Relaxed structures: P63/mmc Zr(0001) on Fm-3m BaO(100)

5 cells of Zr(0001) on 3 of BaO(100), with [1-100] along [001]; the film is strained by +2.3% and −1.6% in the plane and −0.3% along its normal. The learned potential PET-MAD placed the film on the substrate, for up to three pairs of terminations. DFT then relaxed up to 6 Å on each side of the interface, with the rest of the substrate held and the rest of the film rigid, and the same atoms of each slab alone.

The strained slab of P63/mmc Zr(0001) alone (Zr25), relaxed in r2SCAN+rVV10:
25
Lattice="3.9007 3.9007 0 -7.8013 3.9007 0 0 0 23.04" pbc="T T F"
Zr -0.839 0.743 6.483
Zr -3.179 3.084 6.483
Zr -0.059 3.864 6.483
Zr -5.519 5.424 6.483
Zr -2.399 6.204 6.483
Zr -1.452 2.479 8.887
Zr 1.668 3.259 8.887
Zr -6.913 4.039 8.887
Zr -3.793 4.819 8.887
Zr -0.672 5.6 8.887
Zr -0.858 0.734 11.516
Zr -3.198 3.074 11.516
Zr -0.078 3.854 11.516
Zr -5.539 5.414 11.516
Zr -2.418 6.194 11.516
Zr -1.427 2.508 14.117
Zr 1.694 3.288 14.117
Zr -6.888 4.068 14.117
Zr -3.767 4.848 14.117
Zr -0.646 5.628 14.117
Zr -0.873 0.739 16.537
Zr -3.213 3.079 16.537
Zr -0.093 3.86 16.537
Zr -5.554 5.42 16.537
Zr -2.433 6.2 16.537
